Relaxed point defects in KCuTe (P63/mmc)

Each is one defect in a periodic cell, named by the atoms that it adds and removes. Nearby atoms may have rearranged, and its site needn't be the most stable one. Unless it was free, the lattice is the bulk crystal's, which may come from another functional.

One Te vacancy (Cu18K18Te17, charge +2), relaxed in r2SCAN:
53
Lattice="0 0 10.0636 13.3241 0 0 6.662 11.539 0" pbc="T T T"
K 2.272 3.877 0.038
K 11.057 3.873 0.038
K 6.666 11.485 0.04
K 6.665 3.866 0.071
K 4.462 7.687 0.072
K 8.87 7.684 0.073
K 13.327 7.752 0.084
K 11.159 11.507 0.085
K 15.492 11.508 0.082
Te 2.221 1.292 2.514
Te 6.666 1.294 2.515
Te 11.111 1.291 2.515
Cu 4.442 2.57 2.51
Cu 8.889 2.57 2.512
Cu 13.328 2.568 2.509
Te 4.444 5.135 2.515
Te 8.889 5.135 2.516
Te 13.329 5.127 2.515
Cu 6.666 6.415 2.512
Cu 11.11 6.413 2.512
Cu 15.547 6.413 2.51
Te 6.667 8.98 2.516
Te 11.101 8.978 2.516
Te 15.556 8.977 2.515
Cu 8.885 10.266 2.514
Cu 13.328 10.26 2.512
Cu 17.772 10.266 2.51
K 13.328 7.751 4.944
K 11.16 11.508 4.946
K 15.492 11.506 4.944
K 2.272 3.876 4.991
K 6.663 3.866 4.958
K 11.059 3.875 4.988
K 4.461 7.686 4.957
K 8.87 7.684 4.957
K 6.666 11.485 4.989
Cu 2.767 0.963 7.549
Cu 10.559 0.968 7.54
Cu 6.654 1.248 7.542
Te 4.506 2.635 7.549
Te 8.809 2.627 7.546
Cu 8.829 5.147 7.541
Cu 4.501 5.155 7.545
Cu 13.327 5.764 7.545
Te 6.666 6.416 7.548
Te 11.001 6.42 7.545
Te 15.652 6.428 7.547
Cu 6.666 8.929 7.542
Cu 11.132 8.971 7.544
Cu 15.522 8.981 7.542
Te 8.864 10.155 7.548
Te 17.792 10.164 7.545
Te 13.323 10.25 7.548

One Te vacancy (Cu18K18Te17, charge -2), relaxed in r2SCAN:
53
Lattice="0 0 10.0636 13.3241 0 0 6.662 11.539 0" pbc="T T T"
Te 2.184 1.254 2.421
Te 6.636 1.253 2.52
Te 11.075 1.268 2.522
Cu 4.405 2.527 2.471
Cu 13.299 2.547 2.502
Te 4.404 5.097 2.513
Cu 6.628 6.386 2.51
Cu 15.502 6.383 2.549
Te 6.616 8.962 2.474
Te 11.061 8.959 2.506
Te 15.508 8.957 2.509
Cu 8.832 10.24 2.477
Cu 13.287 10.231 2.509
Cu 17.727 10.248 2.483
Cu 8.858 2.539 2.56
Te 8.856 5.1 2.557
Te 13.282 5.109 2.598
Cu 11.068 6.385 2.554
K 8.803 7.707 5.042
K 8.9 -0.001 5.117
K 6.631 3.792 5.074
K 15.472 3.78 5.089
K 13.28 7.672 5.071
K 17.721 7.663 5.056
K 10.983 11.533 5.06
K 19.916 11.529 5.119
K 11.275 3.673 5.291
Cu 2.021 1.272 7.217
Te 11.026 6.422 7.415
Te 4.389 2.509 7.536
Cu 4.374 5.089 7.531
Cu 8.826 5.096 7.502
Te 6.602 6.355 7.538
Te 15.454 6.374 7.509
Cu 15.544 8.936 7.519
Cu 6.649 1.305 7.571
Te 8.875 2.552 7.559
Cu 13.577 2.746 7.582
Cu 6.61 8.912 7.595
Cu 11.046 8.963 7.559
Te 13.291 10.232 7.559
Te 17.745 10.223 7.557
Te 8.833 10.198 7.669
Cu 13.186 5.019 7.883
K 13.241 0.227 9.81
K 8.903 -0.001 9.986
K 6.632 3.799 10.021
K 11.063 3.812 9.994
K 15.458 3.801 9.971
K 8.845 7.619 10.043
K 13.26 7.597 10.032
K 17.704 7.649 10.015
K 11.058 11.53 10

One Te vacancy (Cu18K18Te17, charge +1, atomic moments summing to 0.3 μB), relaxed in r2SCAN:
53
Lattice="0 0 10.0636 13.3241 0 0 6.662 11.539 0" pbc="T T T"
K 6.665 3.861 0.047
K 4.457 7.685 0.047
K 8.876 7.685 0.05
K 13.328 7.715 0.038
K 11.132 11.525 0.044
K 15.515 11.521 0.051
Te 2.221 1.29 2.514
Te 6.666 1.291 2.515
Te 11.11 1.289 2.515
Cu 4.438 2.569 2.508
Cu 8.892 2.57 2.513
Cu 13.328 2.569 2.511
Te 4.438 5.131 2.516
Te 8.894 5.131 2.515
Te 13.329 5.128 2.516
Cu 6.666 6.414 2.511
Cu 11.112 6.411 2.511
Cu 15.545 6.411 2.509
Te 6.667 8.986 2.515
Te 11.106 8.978 2.516
Te 15.553 8.977 2.515
Cu 8.885 10.266 2.513
Cu 13.328 10.26 2.512
Cu 17.773 10.266 2.511
K 13.329 0.015 5.045
K 6.663 3.861 4.98
K 4.455 7.684 4.979
K 8.875 7.686 4.98
K 13.328 7.714 4.989
K 11.135 11.524 4.981
K 15.518 11.522 4.978
K 11.123 3.843 5.051
K 15.53 3.84 5.054
Cu 2.56 1.092 7.535
Cu 6.665 1.26 7.542
Te 4.49 2.609 7.547
Te 8.836 2.615 7.549
Cu 4.464 5.152 7.542
Cu 8.866 5.157 7.543
Cu 13.328 5.466 7.542
Te 6.663 6.408 7.549
Te 11.058 6.424 7.548
Te 15.597 6.429 7.547
Cu 6.672 8.941 7.543
Cu 11.114 8.983 7.545
Cu 15.538 8.99 7.54
Te 8.869 10.203 7.548
Te 17.79 10.195 7.548
Te 13.324 10.254 7.548
Cu 10.737 1.072 7.555
K 13.329 0.016 10.049
K 11.125 3.84 10.041
K 15.532 3.842 10.038

One K vacancy (Cu18K17Te18, charge -1), relaxed in r2SCAN:
53
Lattice="0 0 10.0636 13.3241 0 0 6.662 11.539 0" pbc="T T T"
K 6.659 3.842 0.002
Te 6.662 1.287 2.502
Cu 4.425 2.561 2.548
Cu 8.895 2.563 2.548
Cu 13.321 2.558 2.548
Te 4.438 5.133 2.496
Te 8.882 5.135 2.495
Te 13.324 5.135 2.505
Cu 6.658 6.427 2.543
Cu 11.1 6.416 2.467
Cu 15.544 6.415 2.464
Te 11.099 8.982 2.51
Te 15.549 8.982 2.509
Cu 8.865 10.271 2.54
Cu 13.323 10.261 2.467
Cu 17.781 10.27 2.535
Te 2.214 1.288 2.558
Te 11.108 1.287 2.559
Te 6.662 8.983 2.55
K 4.433 -0.001 5.028
K 8.887 0 5.027
K 6.659 3.847 5.033
K 11.103 3.844 5.027
K 15.539 3.843 5.027
K 4.444 7.694 5.028
K 8.876 7.694 5.027
K 13.322 7.692 5.022
K 19.984 11.538 5.025
Cu 2.202 1.269 7.509
Cu 11.115 1.27 7.506
Te 4.436 2.556 7.547
Te 8.881 2.557 7.547
Te 13.319 2.558 7.5
Cu 13.322 5.114 7.503
Te 6.658 6.404 7.548
Cu 6.66 8.981 7.502
Cu 11.088 8.974 7.501
Cu 15.556 8.976 7.5
Te 8.876 10.251 7.496
Te 17.766 10.252 7.494
Cu 6.659 1.277 7.574
Cu 4.438 5.121 7.577
Cu 8.879 5.122 7.575
Te 11.098 6.403 7.555
Te 15.544 6.404 7.554
Te 13.32 10.252 7.553
K 4.345 0 10.061
K 8.976 -0.001 10.062
K 2.172 3.763 10.061
K 11.149 3.764 10.061
K 13.323 7.695 10.053
K 8.835 7.774 10.059
K 17.81 7.773 10.058

One interstitial Te atom (Cu18K18Te19, charge -2), loosely relaxed in r2SCAN:
55
Lattice="0 0 10.0636 13.3241 0 0 6.662 11.539 0" pbc="T T T"
Te 2.227 1.239 0.695
Cu 4.024 2.247 2.441
Cu 13.745 2.258 2.412
Te 6.599 1.273 2.476
Te 11.165 1.278 2.469
Cu 8.881 2.513 2.477
Te 4.419 5.073 2.468
Te 8.885 5.114 2.47
Te 13.353 5.064 2.465
Cu 6.635 6.418 2.47
Cu 11.135 6.416 2.471
Cu 15.545 6.405 2.47
Te 6.705 9.015 2.473
Te 11.065 9.013 2.475
Te 15.548 8.97 2.471
Cu 13.323 10.24 2.469
Cu 17.768 10.244 2.469
Cu 8.87 10.7 2.462
Te 2.207 1.259 4.075
K 8.88 0.016 4.95
K 6.571 3.775 4.943
K 11.189 3.777 4.94
K 4.47 7.649 4.948
K 13.293 7.649 4.943
K 8.882 7.755 4.945
K 15.551 4.15 5.122
K 19.7 11.346 5.132
K 11.364 11.357 5.129
Cu 6.665 1.276 7.499
Cu 11.097 1.275 7.5
Te 4.456 2.548 7.497
Te 8.88 2.545 7.5
Te 13.305 2.549 7.488
Cu 4.47 5.095 7.5
Cu 8.881 5.105 7.502
Cu 13.295 5.095 7.499
Te 6.667 6.381 7.501
Te 11.093 6.38 7.5
Te 15.543 6.436 7.498
Cu 6.685 8.932 7.504
Cu 11.075 8.933 7.502
Cu 15.538 8.941 7.502
Te 8.88 10.211 7.495
Te 13.372 10.192 7.481
Te 17.706 10.188 7.485
Cu 2.217 1.274 8.143
K 15.547 4.22 9.917
K 11.461 11.306 9.91
K 19.629 11.307 9.911
K 8.881 0.014 10.049
K 6.59 3.783 10.057
K 11.184 3.779 10.052
K 4.469 7.654 10.055
K 13.297 7.655 10.054
K 8.885 7.755 10.059

One interstitial Te atom (Cu18K18Te19, charge -1, atomic moments summing to 0.6 μB), relaxed in r2SCAN:
55
Lattice="0 0 10.0636 13.3241 0 0 6.662 11.539 0" pbc="T T T"
Te 2.223 1.251 0.751
Cu 4.106 2.325 2.394
Cu 13.651 2.325 2.389
Cu 8.877 10.594 2.391
Te 6.613 1.274 2.481
Te 11.157 1.274 2.481
Cu 8.883 2.522 2.474
Te 4.42 5.063 2.48
Te 8.883 5.11 2.485
Te 13.346 5.063 2.474
Cu 6.644 6.403 2.477
Cu 11.118 6.403 2.476
Cu 15.544 6.401 2.473
Te 6.694 9 2.478
Te 11.073 9 2.476
Te 15.545 8.963 2.476
Cu 13.325 10.239 2.477
Cu 17.763 10.24 2.476
Te 2.215 1.246 3.889
K 8.882 0.011 4.958
K 6.593 3.785 4.961
K 11.175 3.785 4.962
K 4.469 7.652 4.955
K 8.882 7.742 4.963
K 13.296 7.652 4.952
K 15.539 4.126 5.131
K 11.361 11.361 5.14
K 19.722 11.364 5.143
Cu 6.669 1.27 7.502
Cu 11.093 1.27 7.502
Te 4.452 2.549 7.517
Te 8.879 2.545 7.502
Te 13.309 2.549 7.528
Cu 4.461 5.106 7.505
Cu 8.88 5.103 7.508
Cu 13.302 5.107 7.505
Te 6.667 6.382 7.504
Te 11.092 6.381 7.496
Te 15.543 6.443 7.487
Cu 6.674 8.935 7.508
Cu 11.089 8.934 7.505
Cu 15.542 8.947 7.51
Te 8.882 10.22 7.531
Te 13.375 10.196 7.483
Te 17.709 10.195 7.486
Cu 2.222 1.271 8.045
K 15.547 4.252 9.928
K 11.481 11.297 9.923
K 19.611 11.299 9.928
K 8.882 0.007 10.05
K 6.61 3.793 10.057
K 11.148 3.796 10.057
K 4.464 7.655 10.052
K 8.884 7.715 10.054
K 13.3 7.655 10.051

One interstitial K atom (Cu18K19Te18, charge +1), relaxed in r2SCAN:
55
Lattice="0 0 10.0636 13.3241 0 0 6.662 11.539 0" pbc="T T T"
K 6.664 3.845 0.016
K 11.104 3.845 0.014
K 15.552 4.306 0.017
K 8.885 7.695 0.01
K 11.552 11.305 0.017
K 19.529 11.296 0.015
Te 6.666 1.299 2.548
Te 11.105 1.299 2.545
Cu 8.885 2.578 2.522
Te 4.452 5.132 2.527
Te 8.887 5.134 2.518
Te 13.317 5.131 2.523
Cu 6.673 6.413 2.504
Cu 11.097 6.413 2.5
Te 6.67 8.978 2.523
Te 11.1 8.977 2.521
Te 15.546 8.977 2.514
Cu 4.421 2.559 2.579
Cu 13.347 2.559 2.576
Cu 15.545 6.421 2.57
Cu 8.885 10.281 2.574
Cu 13.336 10.258 2.565
Cu 17.754 10.257 2.563
Te 2.223 1.286 3.006
K 8.882 0.023 5.019
K 6.68 3.857 5.045
K 11.088 3.857 5.043
K 4.464 7.676 5.015
K 8.885 7.669 5.037
K 13.303 7.678 5.015
K 15.544 3.973 5.058
K 11.215 11.47 5.06
K 19.876 11.47 5.058
Cu 2.221 1.279 7.091
Cu 6.675 1.271 7.509
Cu 11.089 1.271 7.507
Cu 4.446 5.127 7.507
Cu 13.321 5.128 7.506
Te 15.544 6.429 7.485
Cu 6.652 8.964 7.505
Cu 11.11 8.965 7.505
Cu 15.542 8.962 7.513
Te 13.354 10.23 7.477
Te 17.73 10.23 7.471
Te 8.88 10.255 7.543
Te 4.436 2.548 7.561
Te 8.881 2.559 7.573
Te 13.326 2.55 7.555
Cu 8.883 5.124 7.59
Te 6.661 6.404 7.559
Te 11.103 6.404 7.555
K 2.209 1.234 9.899
K 8.881 0.009 10.06
K 4.45 7.681 10.055
K 13.316 7.683 10.054

Te in place of one K atom (Cu18K17Te19, charge -1), loosely relaxed in r2SCAN:
54
Lattice="0 0 10.0636 13.3241 0 0 6.662 11.539 0" pbc="T T T"
K 2.165 3.75 0.008
K 11.156 3.76 0.027
K 6.673 3.861 0.01
K 17.619 7.461 0.012
K 13.336 7.72 0.005
K 8.817 7.828 0.021
Te 6.006 10.243 0.047
Cu 17.839 10.28 2.212
Te 6.678 1.301 2.467
Te 13.335 5.143 2.518
Te 8.895 5.165 2.517
Cu 11.12 6.433 2.493
Te 11.139 8.999 2.507
Te 15.592 8.989 2.549
Cu 13.368 10.274 2.463
Te 2.227 1.31 2.57
Cu 4.445 2.561 2.575
Cu 8.895 2.597 2.571
Cu 13.316 2.564 2.566
Te 4.451 5.132 2.57
Cu 6.67 6.427 2.553
Cu 15.548 6.422 2.572
Cu 8.927 10.296 2.572
Te 11.087 1.335 2.681
Te 6.746 8.986 2.802
K 4.472 0.033 5.017
K 8.854 0.044 4.986
K 13.349 0.064 5.044
K 15.537 3.84 5.044
K 6.678 3.853 5.048
K 13.323 7.713 5.037
K 11.119 3.886 5.059
K 4.451 7.707 5.058
K 8.946 7.67 5.107
Te 17.737 10.334 7.322
Te 8.932 10.26 7.367
Cu 2.22 1.269 7.505
Cu 11.106 1.34 7.506
Te 13.338 2.573 7.526
Cu 4.447 5.129 7.537
Cu 13.319 5.12 7.527
Te 15.535 6.412 7.526
Cu 11.127 8.993 7.511
Cu 15.561 8.99 7.518
Cu 6.668 1.303 7.602
Te 4.441 2.572 7.561
Te 8.876 2.599 7.564
Cu 8.877 5.166 7.599
Te 6.651 6.438 7.558
Te 11.113 6.422 7.618
Te 13.347 10.28 7.563
Cu 6.649 9.046 7.86
K 4.325 0.003 10.05
K 9.06 0.003 10.06

Te in place of one K atom (Cu18K17Te19, charge -3), loosely relaxed in r2SCAN:
54
Lattice="0 0 10.0636 13.3241 0 0 6.662 11.539 0" pbc="T T T"
K 4.28 0.057 0.009
K 6.724 3.907 0.004
K 13.337 7.749 0.025
K 8.753 7.953 0.043
K 11.334 3.579 0.141
K 15.398 3.71 0.084
Cu 13.462 0.573 1.726
Cu 17.975 10.434 2.118
Te 4.439 5.17 2.432
Te 6.68 1.35 2.46
Cu 4.487 2.627 2.475
Te 8.945 5.189 2.496
Te 13.355 5.24 2.535
Cu 11.156 6.512 2.49
Cu 15.537 6.539 2.475
Te 11.094 9.069 2.522
Te 15.636 9.093 2.46
Cu 13.359 10.291 2.478
Cu 8.908 2.63 2.562
Cu 6.702 6.393 2.558
Cu 8.801 10.336 2.572
Te 2.296 1.349 2.753
Te 6.701 8.909 2.835
Te 11.102 1.411 2.883
K 8.752 0.131 4.945
K 15.504 3.929 5.009
K 4.431 7.523 4.956
K 13.363 7.769 5.018
K 4.51 0.042 5.053
K 13.331 0.053 5.066
K 6.745 3.916 5.085
K 11.169 3.925 5.09
K 8.91 7.707 5.136
Te 17.573 10.15 6.784
Te 13.357 2.611 7.427
Cu 15.478 8.955 7.414
Te 8.931 10.325 7.404
Cu 2.257 1.349 7.507
Cu 6.729 1.351 7.59
Te 4.489 2.624 7.565
Te 8.998 2.557 7.64
Cu 13.314 5.14 7.562
Cu 4.489 5.192 7.597
Te 15.533 6.402 7.612
Te 6.682 6.519 7.645
Cu 11.096 9.012 7.554
Te 13.306 10.301 7.605
Cu 8.879 5.141 7.688
Te 11.106 6.443 7.654
Cu 11.287 1.006 7.872
Cu 6.519 9.379 7.862
Te 19.081 11.075 9.814
K 17.781 7.851 10.035
K 8.979 0.014 10.06

Te in place of one K atom (Cu18K17Te19, charge -2, atomic moments summing to 0.7 μB), relaxed in r2SCAN:
54
Lattice="0 0 10.0636 13.3241 0 0 6.662 11.539 0" pbc="T T T"
K 4.316 0.059 0.006
K 6.715 3.907 0.001
K 13.33 7.745 0.026
K 8.793 7.903 0.044
K 11.311 3.661 0.114
K 15.414 3.739 0.08
Cu 13.446 0.553 1.735
Cu 17.957 10.413 2.196
Te 4.444 5.176 2.441
Te 6.685 1.34 2.465
Cu 4.504 2.636 2.474
Cu 8.91 2.617 2.521
Te 8.95 5.179 2.511
Te 13.352 5.234 2.535
Cu 11.157 6.51 2.501
Cu 15.535 6.524 2.471
Te 11.095 9.069 2.522
Te 15.633 9.082 2.494
Cu 13.359 10.287 2.472
Cu 6.706 6.392 2.56
Cu 8.811 10.347 2.554
Te 2.303 1.351 2.71
Te 11.138 1.401 2.816
Te 6.707 8.926 2.801
K 8.768 0.134 4.949
K 4.497 0.041 5.048
K 15.506 3.924 5.004
K 4.439 7.535 4.962
K 13.344 7.755 5.015
K 0.044 0.073 5.07
K 6.734 3.914 5.077
K 11.177 3.916 5.07
K 8.916 7.715 5.127
Te 17.604 10.179 6.855
Cu 15.482 8.957 7.431
Te 8.929 10.325 7.444
Cu 2.262 1.353 7.502
Te 4.487 2.629 7.548
Te 13.356 2.605 7.453
Cu 6.723 1.35 7.591
Te 8.988 2.561 7.634
Cu 13.316 5.143 7.567
Cu 4.491 5.198 7.583
Te 11.107 6.443 7.645
Te 15.538 6.407 7.597
Te 6.681 6.536 7.643
Cu 11.099 9.009 7.574
Te 13.311 10.302 7.576
Cu 8.879 5.151 7.69
Cu 11.263 1.041 7.875
Cu 6.53 9.365 7.865
Te 18.99 11.042 9.826
K 17.761 7.798 10.049
K 8.922 0.011 10.061

K in place of one Te atom (Cu18K19Te17, charge +1), relaxed in r2SCAN:
54
Lattice="0 0 10.0636 13.3241 0 0 6.662 11.539 0" pbc="T T T"
K 6.662 3.858 0.03
K 4.446 7.686 0.028
K 8.878 7.685 0.032
K 13.326 7.708 0.021
K 11.128 11.528 0.031
K 15.514 11.523 0.043
K 2.319 3.919 0.057
K 11.015 3.911 0.06
K 6.662 11.416 0.081
Te 2.222 1.289 2.516
Te 6.664 1.29 2.515
Te 11.109 1.288 2.519
Cu 4.445 2.569 2.508
Cu 8.882 2.565 2.519
Cu 13.326 2.571 2.527
Te 4.456 5.142 2.512
Te 8.877 5.138 2.515
Te 13.327 5.133 2.517
Cu 6.667 6.414 2.513
Cu 11.107 6.417 2.515
Cu 15.545 6.418 2.518
Te 6.665 8.966 2.515
Te 11.106 8.976 2.515
Te 15.547 8.977 2.516
Cu 8.891 10.259 2.514
Cu 13.325 10.26 2.516
Cu 17.76 10.258 2.516
K 6.665 11.409 4.948
K 2.322 3.918 4.966
K 6.665 3.858 4.999
K 11.005 3.917 4.975
K 4.447 7.686 4.999
K 8.878 7.684 5.002
K 13.323 7.708 5.013
K 11.136 11.523 4.991
K 15.521 11.529 5
Cu 2.623 1.063 7.511
Cu 6.667 1.264 7.546
K 13.338 2.472 7.531
Te 4.508 2.619 7.536
Cu 4.449 5.165 7.542
Te 6.661 6.409 7.546
Te 15.588 6.453 7.545
Cu 6.665 8.942 7.545
Cu 15.541 9.004 7.543
Te 8.868 10.194 7.544
Te 17.784 10.196 7.549
Te 13.322 10.26 7.548
Cu 10.706 1.067 7.591
Te 8.82 2.623 7.558
Cu 8.876 5.167 7.556
Cu 13.324 5.47 7.554
Te 11.061 6.452 7.552
Cu 11.107 8.998 7.554

K in place of one Te atom (Cu18K19Te17, charge +3), loosely relaxed in r2SCAN:
54
Lattice="0 0 10.0636 13.3241 0 0 6.662 11.539 0" pbc="T T T"
K 2.383 3.944 0.14
K 6.665 3.867 0.074
K 10.944 3.939 0.137
K 4.458 7.69 0.073
K 8.872 7.687 0.073
K 13.325 7.758 0.097
K 6.663 11.354 0.142
K 11.164 11.503 0.098
K 15.484 11.503 0.094
Te 2.22 1.294 2.517
Te 6.664 1.291 2.516
Te 11.108 1.293 2.517
Cu 4.453 2.573 2.514
Cu 8.874 2.57 2.514
Cu 13.326 2.569 2.525
Te 8.866 5.147 2.514
Te 13.327 5.128 2.516
Te 4.472 5.151 2.515
Cu 6.669 6.42 2.513
Cu 11.102 6.421 2.516
Cu 15.553 6.42 2.516
Te 6.666 8.958 2.516
Te 11.099 8.978 2.516
Te 15.553 8.976 2.516
Cu 8.889 10.259 2.517
Cu 13.325 10.259 2.514
Cu 17.763 10.257 2.515
K 2.389 3.944 4.892
K 10.942 3.942 4.892
K 13.325 7.759 4.934
K 6.664 11.35 4.889
K 11.165 11.504 4.936
K 15.482 11.502 4.934
K 6.664 3.867 4.958
K 4.458 7.689 4.957
K 8.87 7.687 4.958
Cu 10.51 0.942 7.542
Cu 6.654 1.246 7.547
K 13.338 2.546 7.537
Te 8.815 2.639 7.545
Cu 4.512 5.161 7.549
Cu 8.819 5.152 7.546
Cu 13.327 5.815 7.549
Te 6.666 6.421 7.547
Te 10.991 6.406 7.546
Cu 6.661 8.925 7.547
Cu 11.133 8.969 7.549
Cu 15.515 8.97 7.547
Te 8.849 10.157 7.547
Te 13.324 10.25 7.548
Te 17.796 10.163 7.548
Cu 2.819 0.938 7.551
Te 4.504 2.649 7.553
Te 15.661 6.409 7.55

K in place of one Te atom (Cu18K19Te17, charge -1), loosely relaxed in r2SCAN:
54
Lattice="0 0 10.0636 13.3241 0 0 6.662 11.539 0" pbc="T T T"
K 13.256 0.074 0.013
K 15.524 3.851 0.094
K 11.157 11.506 0.095
Te 8.884 5.129 2.411
Te 4.482 5.165 2.405
Cu 6.688 6.427 2.449
Te 6.653 8.979 2.434
Te 6.655 1.285 2.516
Te 11.086 1.291 2.531
Cu 8.872 2.566 2.458
Cu 11.09 6.414 2.48
Cu 15.542 6.42 2.453
Te 11.085 8.981 2.489
Te 15.537 8.982 2.514
Cu 13.316 10.257 2.477
Cu 17.747 10.263 2.462
Cu 4.426 2.567 2.565
Te 13.308 5.142 2.566
Cu 8.861 10.287 2.578
Cu 13.301 2.578 2.721
Te 2.184 1.315 2.881
K 2.512 4.199 4.836
K 19.781 11.232 4.95
K 6.708 3.852 5.003
K 4.447 7.705 5.038
K 8.85 7.666 5.005
K 13.277 7.714 5.048
K 8.898 0.037 5.073
K 10.939 3.881 5.056
K 11.129 11.496 5.083
K 14.133 2.31 6.573
Cu 11.169 1.373 7.319
Te 4.378 2.572 7.371
Cu 6.58 1.292 7.495
Cu 4.444 5.113 7.486
Te 6.634 6.413 7.531
Te 15.523 6.379 7.527
Cu 6.634 8.97 7.544
Cu 11.014 8.986 7.503
Te 8.83 10.27 7.476
Te 8.802 2.553 7.592
Cu 8.834 5.102 7.584
Cu 13.265 5.24 7.594
Te 11.034 6.414 7.566
Cu 15.533 8.966 7.583
Te 13.283 10.236 7.574
Te 17.729 10.256 7.58
Cu 2.405 1.165 8.595
K 11.216 3.736 9.934
K 8.881 0.018 10.017
K 6.582 3.797 9.976
K 13.3 7.679 10.047
K 17.754 7.697 10.01
K 8.85 7.75 10

K in place of one Te atom (Cu18K19Te17, charge -3), loosely relaxed in r2SCAN:
54
Lattice="0 0 10.0636 13.3241 0 0 6.662 11.539 0" pbc="T T T"
K 13.303 0.074 0.015
K 15.481 3.852 0.051
K 11.346 11.409 0.157
Te 11.054 1.298 2.402
Cu 8.856 2.575 2.448
Te 8.874 5.137 2.446
Te 4.443 5.157 2.44
Te 6.636 8.968 2.377
Cu 17.719 10.273 2.375
Cu 6.666 6.417 2.466
Cu 15.512 6.432 2.484
Te 11.076 8.981 2.55
Te 15.516 8.989 2.54
Te 6.642 1.304 2.584
Cu 4.376 2.562 2.576
Te 13.292 5.155 2.585
Cu 11.083 6.42 2.555
Cu 8.846 10.306 2.577
Cu 13.311 10.264 2.64
Cu 13.256 2.578 2.743
Te 2.143 1.324 2.973
K 15.682 4.16 4.94
K 19.742 11.228 4.907
K 6.71 3.882 5.033
K 8.856 7.657 5.028
K 4.445 0.001 5.116
K 8.956 0.067 5.063
K 11.065 3.922 5.123
K 13.271 7.688 5.125
K 17.783 7.752 5.053
K 14.181 2.068 6.802
Cu 11.159 1.354 6.905
Te 4.384 2.626 7.357
Cu 4.421 5.171 7.431
Te 15.518 6.467 7.449
Te 8.779 10.297 7.369
Cu 6.606 1.36 7.501
Cu 6.617 8.964 7.5
Cu 10.992 9.036 7.494
Te 13.287 10.283 7.548
Te 8.835 2.592 7.591
Cu 8.88 5.154 7.598
Te 6.65 6.408 7.552
Te 11.08 6.479 7.586
Cu 15.557 9.018 7.593
Te 17.749 10.293 7.7
Cu 13.314 4.932 7.809
Cu 2.609 1.08 8.788
K 11.178 3.754 9.91
K 8.854 0.04 9.99
K 6.552 3.808 9.977
K 13.318 7.607 10.016
K 17.707 7.652 9.98
K 8.872 7.785 9.977

K in place of one Te atom (Cu18K19Te17, charge +2, atomic moments summing to 0.5 μB), relaxed in r2SCAN:
54
Lattice="0 0 10.0636 13.3241 0 0 6.662 11.539 0" pbc="T T T"
K 2.344 3.932 0.086
K 6.662 3.867 0.058
K 10.987 3.929 0.09
K 4.451 7.686 0.056
K 8.876 7.685 0.057
K 13.326 7.729 0.058
K 6.664 11.385 0.113
K 11.152 11.516 0.072
K 15.491 11.512 0.079
Te 2.223 1.294 2.517
Te 6.665 1.291 2.515
Te 11.107 1.293 2.518
Cu 4.449 2.573 2.514
Cu 8.879 2.571 2.517
Cu 13.326 2.569 2.527
Te 4.456 5.146 2.514
Te 8.877 5.144 2.514
Te 13.328 5.129 2.518
Cu 6.666 6.411 2.512
Cu 11.108 6.42 2.514
Cu 15.546 6.42 2.517
Te 6.666 8.956 2.514
Te 11.102 8.978 2.515
Te 15.551 8.979 2.516
Cu 8.889 10.26 2.513
Cu 13.325 10.259 2.515
Cu 17.763 10.259 2.517
K 2.348 3.932 4.942
K 10.98 3.936 4.942
K 6.666 11.379 4.916
K 6.664 3.867 4.971
K 4.451 7.685 4.973
K 8.876 7.684 4.973
K 13.324 7.728 4.975
K 11.156 11.513 4.955
K 15.496 11.515 4.958
Cu 2.743 0.998 7.534
Cu 6.665 1.257 7.547
K 13.32 2.448 7.531
Te 4.516 2.644 7.545
Cu 4.473 5.174 7.545
Te 6.663 6.414 7.548
Te 15.619 6.445 7.544
Cu 6.668 8.932 7.547
Cu 15.533 9 7.545
Te 8.856 10.182 7.544
Te 13.323 10.259 7.548
Cu 10.574 0.992 7.568
Te 8.813 2.646 7.55
Cu 8.857 5.176 7.551
Cu 13.328 5.601 7.551
Te 11.035 6.441 7.55
Cu 11.116 8.994 7.551
Te 17.8 10.181 7.552

K in place of one Te atom (Cu18K19Te17, charge -2, atomic moments summing to 0.5 μB), loosely relaxed in r2SCAN:
54
Lattice="0 0 10.0636 13.3241 0 0 6.662 11.539 0" pbc="T T T"
K 13.309 0.058 0.027
K 15.482 3.853 0.048
K 11.292 11.436 0.146
Te 8.884 5.132 2.439
Te 4.456 5.163 2.407
Te 6.644 8.96 2.396
Cu 17.74 10.27 2.4
Te 11.076 1.299 2.455
Cu 8.868 2.571 2.494
Cu 6.678 6.412 2.466
Cu 11.086 6.421 2.542
Cu 15.522 6.43 2.476
Te 15.531 8.99 2.52
Cu 13.312 10.26 2.542
Te 6.647 1.3 2.565
Cu 4.393 2.567 2.565
Te 13.297 5.146 2.561
Te 11.077 8.983 2.559
Cu 8.853 10.298 2.567
Cu 13.282 2.58 2.725
Te 2.163 1.317 2.902
K 2.406 4.155 4.911
K 19.773 11.238 4.922
K 6.689 3.884 5.026
K 8.854 7.661 5.029
K 17.769 7.713 5.042
K 4.418 0.012 5.119
K 8.922 0.057 5.069
K 11.033 3.885 5.111
K 13.28 7.679 5.101
K 14.121 2.137 6.787
Cu 11.093 1.318 7.191
Te 4.376 2.602 7.401
Te 8.801 10.314 7.404
Cu 6.596 1.332 7.499
Cu 4.42 5.144 7.493
Te 6.64 6.41 7.549
Te 15.512 6.43 7.51
Cu 6.64 8.967 7.503
Cu 11.005 9.032 7.503
Te 8.823 2.581 7.581
Cu 8.868 5.148 7.587
Te 11.073 6.469 7.586
Cu 15.542 8.996 7.582
Te 13.292 10.271 7.551
Te 17.748 10.266 7.639
Cu 13.282 5.093 7.65
Cu 2.572 1.105 8.721
K 11.203 3.762 9.915
K 8.885 0.044 9.998
K 6.582 3.806 9.989
K 13.306 7.659 10.031
K 17.724 7.681 9.994
K 8.872 7.763 9.996
